Relaxed structures from a DFT study of interstitial H in amorphous InGaZnO4 (cooled at 3 K/ps)

They can include metastable forms and reference structures, such as a clean host or a free molecule. Learned potentials proposed many of the starting structures, and made any amorphous part.

A periodic cell (Ga24HIn24O96Zn24, charge +1), relaxed in r2SCAN:
169
Lattice="12.7998 0 0 0 12.7998 0 0 0 12.7998" pbc="T T T"
In 1.519 2.392 0.061
O 7.065 11.397 0.079
O 4.226 6.386 0.404
O 6.379 8.71 0.378
O 1.646 11.755 0.368
O 9.643 10.34 0.629
O 11.538 12.246 0.755
O 4.707 3.506 0.936
O 1.909 4.603 0.872
In 9.249 6.717 0.963
O 11.181 7.466 1.047
Ga 3.453 8.003 0.971
O 1.631 7.946 1.106
O 12.536 2.005 1.184
O 9.183 4.57 1.241
O 4.576 10.793 1.216
O 11.991 4.914 1.3
H 11.617 5.837 1.265
In 3.325 12.542 1.261
Ga 3.685 4.928 1.379
O 5.266 0.552 1.491
O 12.569 9.697 1.49
Ga 0.248 11.469 1.495
O 7.052 6.255 1.593
Zn 9.548 12.247 1.638
O 2.441 1.567 1.78
In 10.782 3.175 1.827
Ga 6.274 11.759 1.756
Ga 5.363 2.262 2.118
O 9.971 1.267 2.208
O 7.12 2.884 2.312
Ga 7.643 4.651 2.276
Ga 0.762 5.066 2.316
Zn 6.698 8.435 2.38
In 10.574 9.212 2.353
O 8.755 8.12 2.568
O 4.321 8.175 2.603
O 7.731 12.652 2.584
Ga 0.782 8.527 2.71
In 0.856 1.466 3.123
O 6.395 10.386 3.091
O 3.43 5.179 3.175
O 0.565 6.635 3.219
O 10.063 11.072 3.245
O 0.349 12.084 3.239
In 4.18 10.114 3.424
O 0.715 3.669 3.491
O 3.238 11.977 3.463
In 8.503 1.717 3.626
O 4.675 2.579 3.784
O 1.988 9.451 3.84
O 12.005 8.76 3.869
O 10.112 3.303 3.98
O 7.77 5.038 4.065
In 8.096 11.269 4.109
Zn 2.726 3.582 4.216
In 4.532 6.656 4.176
Zn 8.387 7.084 4.285
O 6.394 7.691 4.338
Zn 3.97 0.763 4.367
O 10.322 6.335 4.354
In 11.183 12.442 4.362
Zn 6.179 3.779 4.491
Ga 11.966 7.017 4.476
O 12.207 1.373 4.627
O 2.279 1.695 4.747
Zn 11.974 3.198 4.848
O 9.152 0.142 5.049
In 1.465 11.326 5.009
O 7.24 2.352 5.19
In 9.494 4.716 5.424
O 8.206 9.742 5.43
O 5.297 5.152 5.499
Zn 1.766 8.331 5.51
O 4.625 10.043 5.542
O 5.449 12.789 5.567
O 3.298 7.232 5.779
O 0.328 7.047 5.922
In 6.323 8.952 6.029
O 12.193 11.527 5.958
O 2.166 4.161 6.09
O 11.95 4.533 6.179
Ga 5.973 1.591 6.335
O 8.427 6.471 6.308
O 2.738 12.35 6.435
Ga 0.829 5.355 6.452
O 1.384 9.86 6.606
Ga 4.414 11.589 6.562
Zn 4.054 4.254 6.69
Zn 6.627 5.875 6.726
O 4.368 2.373 6.814
Zn 8.689 0.542 6.854
In 2.297 1.666 6.856
Zn 12.213 9.751 7.012
Ga 8.976 9.994 7.101
O 10.435 8.97 7.296
O 9.509 4.053 7.495
Ga 3.814 7.252 7.519
O 5.642 7.516 7.456
Zn 9.697 7.191 7.597
Zn 12.023 12.652 7.571
O 7.19 1.438 7.682
O 0.485 1.227 7.815
O 8.582 11.616 7.79
O 7.403 9.344 7.905
O 10.184 0.971 8.135
Zn 11.524 4.763 8.101
O 3.795 5.494 8.18
O 0.701 5.536 8.334
O 4.94 11.099 8.274
O 6.414 4.835 8.357
Zn 1.856 9.881 8.54
Ga 9.886 2.656 8.687
Zn 8.228 4.854 8.842
O 3.048 8.284 8.814
O 0.086 9.017 8.846
O 10.959 6.42 8.874
Zn 6.813 11.009 8.94
O 11.412 11.344 8.866
O 2.331 2.76 8.957
Zn 2.19 4.715 9.136
O 8.454 6.794 9.274
In 6.721 7.968 9.314
O 4.609 0.805 9.377
O 11.464 3.282 9.445
Zn 12.775 7.146 9.353
In 6.646 1.826 9.586
Ga 5.04 5.106 9.589
In 9.579 12.227 9.594
In 0.41 2.113 9.68
Ga 4.03 11.883 9.719
O 2.281 11.343 9.79
O 8.491 3.068 9.872
Ga 11.517 9.759 9.888
Ga 3.617 2.133 10.133
O 7.427 12.523 10.059
O 5.068 3.331 10.168
O 5.406 6.774 10.459
Ga 9.885 6.864 10.537
O 6.546 9.626 10.622
O 3.172 5.326 10.706
In 3.219 7.451 10.71
O 9.696 10.311 10.666
O 11.243 8.095 10.871
O 1.072 7.122 11.178
O 0.647 3.691 11.309
Zn 1.099 11.81 11.273
O 0.234 0.887 11.369
Zn 11.588 4.106 11.382
O 4.861 11.673 11.384
O 10.247 0.046 11.489
O 10.114 5.287 11.461
O 12.401 10.398 11.505
O 6.663 1.667 11.744
Ga 6.482 12.645 11.669
O 3.095 1.673 11.775
In 8.726 3.721 11.943
O 6.912 4.68 11.895
Zn 1.547 5.346 11.868
O 8.514 7.469 11.932
Zn 5.583 3.25 12.096
O 3.733 8.878 12.129
In 8.156 9.586 12.074
Ga 10.758 11.148 12.144
Ga 5.223 10.022 12.304
O 10.521 2.71 12.418
Ga 11.5 1.075 12.517
In 6.301 6.635 12.459
In 12.665 8.336 12.517

A periodic cell (Ga24HIn24O96Zn24, charge +1), relaxed in HSE06:
169
Lattice="12.7998 0 0 0 12.7998 0 0 0 12.7998" pbc="T T T"
In 1.504 2.384 0.063
O 7.051 11.392 0.08
O 4.236 6.383 0.423
O 6.388 8.708 0.371
O 1.641 11.762 0.389
O 9.636 10.343 0.627
O 11.529 12.257 0.763
O 4.693 3.494 0.933
O 1.91 4.609 0.88
In 9.248 6.734 0.964
O 11.176 7.471 1.037
Ga 3.455 7.996 0.979
O 1.636 7.973 1.105
O 12.517 2.013 1.175
O 9.184 4.587 1.229
O 4.573 10.794 1.218
O 11.978 4.911 1.317
H 11.611 5.83 1.27
In 3.308 12.522 1.311
Ga 3.686 4.922 1.385
O 5.241 0.546 1.527
O 12.562 9.7 1.486
Ga 0.234 11.471 1.501
O 7.07 6.266 1.586
Zn 9.545 12.268 1.642
O 2.404 1.543 1.776
In 10.763 3.18 1.807
Ga 6.268 11.764 1.756
O 9.887 1.323 2.14
Ga 5.338 2.262 2.127
Ga 7.655 4.662 2.272
Ga 0.756 5.06 2.313
In 10.575 9.219 2.341
O 7.079 2.917 2.36
Zn 6.712 8.441 2.382
O 8.771 8.119 2.572
O 4.312 8.178 2.615
O 7.723 12.649 2.594
Ga 0.78 8.533 2.705
In 0.839 1.462 3.123
O 6.396 10.39 3.083
O 3.452 5.184 3.175
O 0.558 6.637 3.195
O 10.067 11.081 3.242
O 0.352 12.073 3.249
In 4.192 10.106 3.432
O 0.72 3.665 3.485
O 3.243 11.954 3.474
In 8.499 1.72 3.629
O 4.642 2.57 3.787
O 11.996 8.753 3.847
O 1.98 9.449 3.845
O 10.097 3.311 3.973
O 7.782 5.042 4.059
In 8.101 11.272 4.096
Zn 2.718 3.574 4.217
In 4.533 6.655 4.184
Zn 8.391 7.068 4.284
O 6.39 7.69 4.346
Zn 3.946 0.757 4.385
O 10.333 6.329 4.379
In 11.187 12.41 4.389
Zn 6.182 3.765 4.47
Ga 11.972 7.017 4.459
O 12.148 1.374 4.558
O 2.242 1.681 4.76
Zn 11.963 3.202 4.825
O 9.155 0.139 5.045
In 1.465 11.307 5.012
O 7.228 2.336 5.187
In 9.495 4.715 5.42
O 8.178 9.776 5.434
O 5.303 5.142 5.486
Zn 1.769 8.325 5.513
O 4.645 10.048 5.539
O 5.434 12.795 5.575
O 3.326 7.257 5.785
O 0.341 7.027 5.891
In 6.322 8.949 6.027
O 12.208 11.543 5.973
O 2.178 4.177 6.08
O 11.966 4.509 6.184
Ga 5.965 1.588 6.339
O 8.436 6.45 6.313
Ga 0.828 5.346 6.448
O 2.74 12.338 6.418
O 1.376 9.854 6.608
Ga 4.416 11.585 6.559
Zn 4.059 4.252 6.683
Zn 6.621 5.878 6.716
O 4.355 2.363 6.808
Zn 8.683 0.533 6.862
In 2.301 1.646 6.857
Zn 12.204 9.763 7.032
Ga 8.963 9.996 7.096
O 10.422 8.976 7.257
O 9.524 4.04 7.487
Ga 3.83 7.253 7.525
O 5.652 7.522 7.46
Zn 9.706 7.199 7.592
Zn 12.027 12.661 7.596
O 7.178 1.442 7.687
O 0.515 1.214 7.842
O 8.589 11.61 7.802
O 7.399 9.337 7.896
O 10.175 0.967 8.149
Zn 11.534 4.762 8.099
O 3.814 5.496 8.176
O 0.71 5.545 8.325
O 4.938 11.116 8.273
O 6.427 4.854 8.359
Zn 1.858 9.873 8.545
Ga 9.892 2.655 8.693
Zn 8.243 4.857 8.817
O 3.058 8.277 8.82
O 10.965 6.421 8.869
O 0.082 9.024 8.855
Zn 6.812 10.995 8.946
O 11.405 11.333 8.869
O 2.336 2.769 8.958
Zn 2.206 4.726 9.118
O 8.467 6.803 9.277
In 6.738 7.96 9.312
O 4.609 0.809 9.399
O 11.482 3.268 9.43
Zn 12.776 7.151 9.357
In 6.651 1.817 9.591
Ga 5.055 5.115 9.586
In 9.583 12.215 9.599
In 0.433 2.121 9.69
Ga 4.028 11.886 9.72
O 2.285 11.343 9.796
O 8.495 3.071 9.871
Ga 11.528 9.767 9.909
Ga 3.625 2.152 10.133
O 7.438 12.518 10.056
O 5.077 3.343 10.168
O 5.427 6.772 10.463
Ga 9.895 6.871 10.534
O 6.58 9.61 10.613
O 3.175 5.353 10.694
In 3.222 7.459 10.711
O 9.706 10.312 10.679
O 11.253 8.097 10.87
O 1.079 7.13 11.192
O 0.652 3.693 11.314
Zn 1.107 11.815 11.289
O 0.223 0.894 11.364
Zn 11.587 4.087 11.361
O 10.125 5.288 11.434
O 4.878 11.642 11.365
O 10.253 0.04 11.485
O 12.398 10.401 11.523
O 6.635 1.642 11.728
Ga 6.481 12.625 11.653
O 3.061 1.7 11.756
In 8.741 3.757 11.924
O 6.921 4.677 11.93
Zn 1.564 5.342 11.865
O 8.528 7.473 11.938
Zn 5.597 3.243 12.101
O 3.753 8.857 12.136
In 8.162 9.582 12.07
Ga 10.755 11.151 12.153
Ga 5.226 10.019 12.32
O 10.51 2.716 12.397
Ga 11.49 1.081 12.509
In 6.3 6.635 12.465
In 12.665 8.332 12.521

A periodic cell (Ga24HIn24O96Zn24, charge -1), relaxed in r2SCAN:
169
Lattice="12.7998 0 0 0 12.7998 0 0 0 12.7998" pbc="T T T"
O 7.09 11.425 0.043
In 1.697 2.572 0.178
O 1.685 11.763 0.342
O 4.341 6.393 0.414
O 6.448 8.777 0.381
In 9.735 6.335 0.668
O 9.643 10.411 0.663
O 11.579 12.27 0.747
O 4.458 3.336 0.828
O 1.99 4.683 0.889
Ga 3.53 7.994 0.944
O 11.126 7.755 0.985
O 12.629 1.982 1.124
O 11.877 4.866 1.101
O 1.709 8.038 1.092
O 9.109 4.385 1.237
O 4.617 10.816 1.201
In 3.364 12.565 1.217
O 5.313 0.569 1.385
O 12.618 9.764 1.518
Ga 0.298 11.527 1.495
Ga 3.953 4.958 1.596
O 7.719 6.654 1.558
Ga 6.314 11.79 1.726
Zn 9.591 12.291 1.653
O 2.472 1.545 1.83
In 10.841 3.161 1.879
Ga 5.409 2.29 2.05
Ga 0.625 5.119 2.148
O 7.161 2.903 2.225
Ga 7.505 4.849 2.23
O 10.117 1.228 2.393
Zn 6.605 8.431 2.367
In 10.58 9.268 2.399
O 5.632 5.175 2.597
O 4.419 8.211 2.575
O 7.76 12.708 2.551
Ga 0.811 8.574 2.692
In 0.843 1.513 3.117
O 0.431 6.694 3.065
H 8.991 8.453 3.058
O 6.457 10.411 3.055
O 3.1 5.291 3.237
O 0.362 12.149 3.239
O 10.084 11.143 3.283
O 0.556 3.723 3.394
In 4.206 10.143 3.414
O 3.267 12.006 3.439
In 8.476 1.826 3.599
O 4.69 2.547 3.71
O 2.039 9.489 3.814
O 12.059 8.85 3.903
O 10.153 3.317 4.024
O 7.908 5.107 4.036
In 4.648 6.54 4.063
In 8.103 11.356 4.114
Zn 2.567 3.7 4.201
Zn 3.949 0.833 4.297
Zn 6.124 3.9 4.292
Zn 8.415 7.081 4.267
O 6.493 7.742 4.298
O 10.336 6.422 4.42
Ga 11.99 7.084 4.439
In 11.16 12.578 4.355
O 12.294 1.415 4.734
O 2.274 1.808 4.725
Zn 11.983 3.248 4.87
In 1.46 11.364 4.989
O 9.116 0.234 5.066
O 7.216 2.517 5.145
In 9.494 4.739 5.426
O 5.48 0.067 5.519
O 5.331 5.16 5.547
Zn 1.872 8.358 5.474
O 8.186 9.86 5.466
O 4.691 10.111 5.526
O 3.451 7.323 5.707
O 0.422 7.073 5.834
In 6.351 8.959 6.021
O 12.19 11.589 5.951
O 2.132 4.184 6.136
O 11.95 4.584 6.213
Ga 5.978 1.7 6.254
O 8.427 6.491 6.329
O 2.761 12.405 6.383
Ga 0.817 5.405 6.47
Ga 4.458 11.672 6.519
O 1.407 9.883 6.568
Zn 4.048 4.277 6.661
In 2.285 1.726 6.834
O 4.357 2.4 6.814
Zn 6.653 5.849 6.758
Zn 8.682 0.595 6.883
Zn 12.227 9.809 6.981
Ga 8.993 10.048 7.118
O 10.451 9.012 7.274
O 9.518 4.059 7.5
Ga 3.879 7.279 7.467
O 5.71 7.532 7.469
O 7.165 1.503 7.641
Zn 9.72 7.224 7.559
Zn 12.06 12.71 7.58
O 8.604 11.665 7.825
O 0.527 1.272 7.862
O 7.433 9.381 7.927
Zn 11.557 4.785 8.147
O 10.194 1.007 8.154
O 3.829 5.536 8.156
O 4.975 11.188 8.245
O 0.723 5.627 8.345
O 6.42 4.808 8.403
Zn 1.899 9.907 8.502
Ga 9.943 2.697 8.723
Zn 8.252 4.864 8.821
O 10.976 6.463 8.846
O 3.116 8.323 8.771
O 0.123 9.064 8.816
Zn 6.837 11.054 8.947
O 11.43 11.375 8.855
O 2.355 2.842 8.974
Zn 2.215 4.785 9.111
O 8.482 6.788 9.233
In 6.779 7.993 9.335
O 4.632 0.874 9.395
Zn 0 7.202 9.393
O 11.492 3.342 9.465
In 6.644 1.893 9.554
Ga 5.041 5.151 9.614
In 9.614 12.265 9.618
In 0.432 2.218 9.732
Ga 4.064 11.943 9.706
O 2.332 11.351 9.772
O 8.511 3.098 9.886
Ga 11.564 9.797 9.883
O 7.441 12.598 10.048
Ga 3.611 2.178 10.16
O 5.07 3.373 10.233
O 5.494 6.797 10.496
Ga 9.926 6.884 10.482
O 6.59 9.671 10.628
O 3.233 5.396 10.663
In 3.306 7.519 10.682
O 9.752 10.317 10.671
O 11.341 8.084 10.827
O 0.145 0.814 11.22
O 1.164 7.185 11.189
Zn 1.144 11.888 11.241
O 0.714 3.743 11.366
O 4.906 11.74 11.368
O 10.206 0.051 11.537
O 10.141 5.32 11.532
O 12.431 10.424 11.507
O 2.93 1.551 11.689
O 6.758 1.759 11.747
Ga 6.53 12.725 11.676
O 8.613 7.503 11.841
Zn 11.729 4.23 11.901
Zn 1.683 5.415 11.907
In 8.713 3.574 11.988
Zn 5.609 3.326 12.15
O 6.966 4.707 12.092
O 3.816 8.915 12.116
In 8.231 9.578 12.082
Ga 10.785 11.167 12.164
Ga 5.293 10.082 12.278
O 10.55 2.663 12.441
Ga 11.578 1.078 12.478
In 6.491 6.705 12.537
In 12.741 8.414 12.522

A periodic cell (Ga24HIn24O96Zn24, charge -1), relaxed in HSE06:
169
Lattice="12.7998 0 0 0 12.7998 0 0 0 12.7998" pbc="T T T"
O 7.069 11.418 0.042
In 1.682 2.569 0.184
O 4.35 6.391 0.428
O 6.451 8.772 0.367
O 1.683 11.78 0.362
In 9.703 6.369 0.666
O 9.638 10.414 0.652
O 11.572 12.279 0.747
O 4.486 3.343 0.838
O 1.994 4.67 0.892
Ga 3.534 7.989 0.949
O 11.125 7.751 0.974
O 12.618 1.986 1.12
O 11.883 4.844 1.13
O 1.716 8.055 1.089
O 9.106 4.413 1.229
O 4.611 10.816 1.202
In 3.349 12.549 1.277
O 5.29 0.561 1.446
O 12.617 9.764 1.506
Ga 0.286 11.528 1.496
Ga 3.969 4.955 1.604
O 7.706 6.659 1.554
Zn 9.595 12.309 1.65
Ga 6.307 11.791 1.728
O 2.448 1.536 1.83
In 10.814 3.167 1.872
Ga 5.403 2.292 2.069
Ga 7.508 4.853 2.238
Ga 0.637 5.103 2.154
O 7.151 2.909 2.26
O 10.066 1.268 2.351
Zn 6.605 8.432 2.365
In 10.586 9.272 2.378
O 5.641 5.182 2.608
O 4.42 8.214 2.579
O 7.76 12.693 2.553
Ga 0.812 8.574 2.682
O 0.429 6.69 3.043
H 8.998 8.477 3.018
O 6.454 10.41 3.05
In 0.83 1.508 3.115
O 3.114 5.296 3.234
O 0.369 12.138 3.245
O 10.101 11.15 3.272
O 0.579 3.715 3.4
In 4.213 10.134 3.419
O 3.273 11.986 3.452
In 8.473 1.819 3.607
O 4.661 2.559 3.716
O 2.035 9.485 3.812
O 12.055 8.84 3.873
O 10.146 3.326 4.022
O 7.919 5.098 4.04
In 4.651 6.534 4.068
In 8.121 11.341 4.089
Zn 2.575 3.686 4.197
Zn 3.936 0.833 4.314
Zn 6.13 3.89 4.291
Zn 8.406 7.063 4.295
O 6.493 7.739 4.31
O 10.338 6.432 4.44
Ga 11.994 7.082 4.415
In 11.165 12.548 4.382
O 12.255 1.411 4.685
O 2.248 1.787 4.737
Zn 11.982 3.251 4.847
In 1.46 11.346 4.989
O 9.12 0.217 5.061
O 7.2 2.486 5.141
In 9.509 4.742 5.425
O 5.454 0.074 5.532
O 5.329 5.154 5.542
Zn 1.872 8.349 5.47
O 8.165 9.878 5.462
O 4.702 10.114 5.52
O 3.469 7.337 5.71
O 0.428 7.056 5.801
In 6.346 8.962 6.017
O 12.203 11.598 5.962
O 2.138 4.194 6.124
O 11.957 4.572 6.21
Ga 5.965 1.694 6.267
O 8.436 6.465 6.345
O 2.751 12.387 6.375
Ga 0.816 5.399 6.458
Ga 4.449 11.666 6.516
O 1.399 9.875 6.563
Zn 4.045 4.274 6.662
In 2.285 1.706 6.832
O 4.34 2.392 6.813
Zn 6.641 5.857 6.753
Zn 8.672 0.583 6.887
Zn 12.22 9.816 6.996
Ga 8.98 10.046 7.107
O 10.438 9.015 7.244
O 9.526 4.047 7.492
Ga 3.889 7.281 7.468
O 5.713 7.545 7.468
Zn 9.729 7.23 7.564
Zn 12.067 12.716 7.602
O 7.153 1.505 7.651
O 8.608 11.653 7.83
O 0.554 1.262 7.883
O 7.428 9.371 7.911
Zn 11.57 4.783 8.146
O 10.178 1.001 8.163
O 3.842 5.542 8.153
O 4.97 11.202 8.241
O 0.73 5.639 8.328
O 6.429 4.836 8.408
Zn 1.898 9.903 8.502
Ga 9.946 2.694 8.723
Zn 8.263 4.868 8.796
O 3.121 8.318 8.772
O 0.117 9.071 8.822
O 10.979 6.457 8.855
Zn 6.834 11.039 8.947
O 11.425 11.367 8.856
O 2.352 2.856 8.979
Zn 2.224 4.798 9.095
O 8.493 6.798 9.242
In 6.79 7.987 9.329
O 4.628 0.879 9.415
O 11.507 3.322 9.434
Zn 0 7.205 9.395
In 6.647 1.882 9.565
Ga 5.049 5.162 9.613
In 9.616 12.255 9.617
In 0.446 2.227 9.743
Ga 4.058 11.947 9.701
O 2.332 11.355 9.773
O 8.517 3.103 9.889
Ga 11.573 9.805 9.899
O 7.452 12.585 10.041
Ga 3.615 2.199 10.157
O 5.076 3.386 10.229
O 5.505 6.803 10.495
Ga 9.935 6.892 10.486
O 6.62 9.657 10.615
O 3.236 5.424 10.65
In 3.303 7.53 10.677
O 9.758 10.32 10.678
O 11.345 8.091 10.826
O 0.138 0.824 11.217
O 1.168 7.193 11.201
O 4.915 11.707 11.344
Zn 1.152 11.902 11.255
O 0.709 3.754 11.372
O 10.216 0.05 11.526
O 10.156 5.341 11.547
O 12.43 10.426 11.519
O 2.907 1.596 11.675
O 6.715 1.723 11.726
Ga 6.523 12.697 11.652
O 8.619 7.51 11.847
Zn 1.705 5.41 11.907
In 8.748 3.638 11.965
Zn 11.743 4.239 11.958
Zn 5.628 3.318 12.148
O 6.978 4.712 12.098
O 3.83 8.897 12.118
In 8.232 9.578 12.076
Ga 10.783 11.173 12.164
Ga 5.293 10.078 12.291
O 10.541 2.674 12.433
Ga 11.572 1.087 12.473
In 6.482 6.705 12.535
In 12.74 8.412 12.521

A periodic cell (Ga24HIn24O96Zn24, charge +1), relaxed in r2SCAN:
169
Lattice="12.7998 0 0 0 12.7998 0 0 0 12.7998" pbc="T T T"
In 1.533 2.429 0.062
O 7.07 11.397 0.09
O 4.08 6.444 0.285
O 6.429 8.704 0.376
O 1.645 11.821 0.366
O 9.628 10.398 0.649
In 9.895 6.36 0.769
O 11.531 12.292 0.762
O 4.536 3.523 0.867
O 1.76 4.684 0.875
Ga 3.48 8.096 0.941
O 11.323 7.744 0.955
O 1.667 8.136 1.079
O 12.534 2.026 1.16
O 8.97 4.501 1.179
O 4.594 10.807 1.215
Ga 3.591 5.017 1.343
In 3.328 12.548 1.28
O 5.258 0.588 1.431
Ga 0.256 11.56 1.517
O 12.58 9.819 1.559
Zn 9.508 12.249 1.638
O 11.547 5.021 1.72
O 2.443 1.594 1.78
In 10.728 3.127 1.827
O 6.461 6.193 1.797
Ga 6.26 11.77 1.758
O 9.823 1.302 2.112
Ga 5.209 2.302 2.077
Ga 7.481 4.76 2.228
Ga 0.514 5.11 2.261
In 10.532 9.201 2.322
O 6.941 2.981 2.412
Zn 6.765 8.351 2.353
O 8.838 7.858 2.506
O 4.315 8.208 2.589
O 7.673 12.68 2.623
Ga 0.782 8.626 2.689
In 0.837 1.525 3.119
O 6.439 10.354 3.06
O 3.475 5.176 3.153
O 0.646 6.707 3.168
O 10.037 11.074 3.246
O 0.377 12.148 3.267
H 10.725 5.614 3.394
In 4.222 10.121 3.43
O 0.685 3.733 3.487
O 3.279 11.99 3.465
In 8.424 1.733 3.605
O 4.592 2.564 3.782
O 11.959 8.766 3.881
O 1.989 9.496 3.862
O 10.046 3.258 4.016
O 7.81 5.091 4.015
In 4.601 6.651 4.092
In 8.073 11.286 4.126
Zn 2.676 3.632 4.178
O 10.572 6.078 4.248
Zn 8.315 7.041 4.225
Zn 3.94 0.778 4.41
Zn 6.118 3.758 4.383
O 6.407 7.737 4.369
In 11.183 12.422 4.375
O 12.115 1.413 4.544
Ga 12.132 7.055 4.47
O 2.227 1.723 4.752
Zn 11.943 3.234 4.845
O 9.138 0.164 5.037
In 1.502 11.362 5.018
O 7.286 2.482 5.231
O 8.221 9.764 5.448
In 9.309 4.555 5.452
O 5.366 5.165 5.453
Zn 1.865 8.37 5.522
O 4.662 10.1 5.549
O 5.511 0.041 5.568
O 3.393 7.266 5.749
O 0.412 7.059 5.941
O 12.22 11.545 5.966
O 2.216 4.176 6.09
In 6.334 8.989 6.051
O 12.018 4.512 6.217
O 8.539 6.455 6.226
Ga 6.018 1.649 6.341
O 2.801 12.412 6.407
Ga 0.872 5.349 6.473
Zn 4.114 4.289 6.642
O 1.432 9.889 6.62
Ga 4.472 11.645 6.571
Zn 6.672 5.908 6.691
In 2.314 1.727 6.849
O 4.405 2.407 6.809
Zn 8.712 0.522 6.855
Zn 12.254 9.77 7.026
Ga 9.009 9.986 7.112
O 10.469 8.952 7.275
O 9.507 4.04 7.507
Ga 3.863 7.265 7.505
O 5.699 7.518 7.457
Zn 9.742 7.175 7.606
Zn 12.044 12.665 7.585
O 7.241 1.463 7.683
O 0.506 1.238 7.811
O 8.604 11.609 7.804
O 7.441 9.342 7.928
O 10.206 0.961 8.136
Zn 11.555 4.752 8.092
O 3.844 5.505 8.154
O 6.454 4.871 8.331
O 0.725 5.558 8.347
O 4.987 11.127 8.28
Zn 1.911 9.867 8.56
Ga 9.893 2.641 8.686
O 3.12 8.284 8.826
O 0.125 9.031 8.843
O 11.418 11.329 8.846
O 2.352 2.785 8.92
Zn 8.246 4.862 8.868
O 10.971 6.381 8.897
Zn 6.849 11.007 8.978
Zn 2.235 4.744 9.101
O 8.486 6.803 9.284
In 6.744 7.972 9.333
O 4.636 0.831 9.362
O 11.47 3.274 9.437
Zn 12.797 7.16 9.375
In 6.658 1.824 9.582
Ga 5.077 5.12 9.578
In 9.599 12.213 9.601
In 0.445 2.128 9.671
Ga 4.066 11.907 9.726
O 2.318 11.362 9.79
O 8.509 3.087 9.873
Ga 11.544 9.764 9.888
Ga 3.634 2.164 10.1
O 5.106 3.338 10.147
O 7.455 12.557 10.073
O 5.462 6.766 10.484
Ga 9.914 6.878 10.547
O 6.62 9.633 10.645
O 3.207 5.306 10.676
In 3.304 7.442 10.744
O 9.734 10.296 10.693
O 11.309 8.086 10.83
O 1.149 7.168 11.161
O 0.231 0.902 11.346
O 0.648 3.71 11.295
Zn 11.573 4.058 11.33
Zn 1.139 11.86 11.265
O 4.921 11.716 11.375
O 10.258 0.051 11.477
O 12.429 10.439 11.501
O 10.164 5.31 11.559
O 3.055 1.685 11.716
Ga 6.537 12.688 11.702
O 6.729 1.729 11.766
Zn 1.562 5.372 11.821
O 6.893 4.689 11.915
In 8.658 3.629 11.955
O 8.625 7.393 12.038
Zn 5.544 3.278 12.099
O 3.797 8.953 12.092
In 8.225 9.497 12.121
Ga 10.773 11.165 12.162
Ga 5.303 10.062 12.289
O 10.51 2.712 12.391
Ga 11.508 1.088 12.495
In 6.352 6.627 12.537
In 0.006 8.467 12.482
